Relaxed surfaces of YVO4 (I41/a)

Miller indices refer to the conventional cell with roughly a = 5.0 Å, c = 11.2 Å. A slab's termination, or an adsorbate's site, needn't be the most stable one. Unless it was free, the lattice is the bulk crystal's, which may come from another functional.

A (211) slab (40 O, 10 V and 10 Y atoms), relaxed in r2SCAN:
60
Lattice="6.6348 0 0 0.9194 9.6817 0 0 0 28.9124" pbc="T T F"
O 3.175 7.295 7.582
V 2.922 7.929 9.017
O 1.62 9.196 9.028
O 5.722 3.15 9.789
O 6.134 5.783 9.909
Y 0.531 1.483 9.951
O 4.4 8.15 9.973
O 2.776 1.445 10.127
O 2.09 6.866 10.116
Y 6.708 7.924 10.33
O 5.344 0.508 10.709
V 5.508 4.522 10.778
V 3.843 1.071 11.379
O 3.898 5.008 11.375
Y 3.51 7.271 11.941
O 1.152 1.754 12.114
O 1.531 8.761 12.059
O 6.529 4.168 12.168
O 5.837 7.053 12.29
O 4.009 2.489 12.355
O 4.283 9.489 12.46
Y 2.191 3.919 12.572
O 1.736 6.172 12.993
V 0.667 0.425 13.111
V 6.837 6.653 13.622
O 5.786 0.922 13.74
Y 5.484 3.213 14.125
O 3.556 4.592 14.282
O 4.074 7.281 14.293
O 1.192 2.968 14.439
O 1.633 0.005 14.473
O 6.305 5.373 14.619
O 6.823 8.062 14.63
Y 4.894 9.442 14.788
O 3.673 2.051 15.172
V 3.542 6.002 15.29
V 2.158 2.548 15.801
O 2.007 6.483 15.919
Y 1.553 8.736 16.341
O 6.096 3.166 16.452
O 5.451 0.484 16.557
O 4.541 5.601 16.622
O 3.849 8.487 16.744
O 1.672 1.219 16.798
O 2.213 3.894 16.853
Y 6.869 5.383 16.971
V 5.616 1.902 17.533
O 6.48 7.647 17.538
V 4.871 8.133 18.134
O 4.115 2.465 18.203
Y 3.671 4.731 18.583
O 6.683 1.528 18.785
O 1.654 5.788 18.796
O 5.979 4.505 18.939
Y 2.294 1.49 18.962
O 4.245 6.871 19.004
O 4.656 9.505 19.123
O 2.124 3.459 19.884
V 0.822 4.725 19.895
O 0.569 5.36 21.33
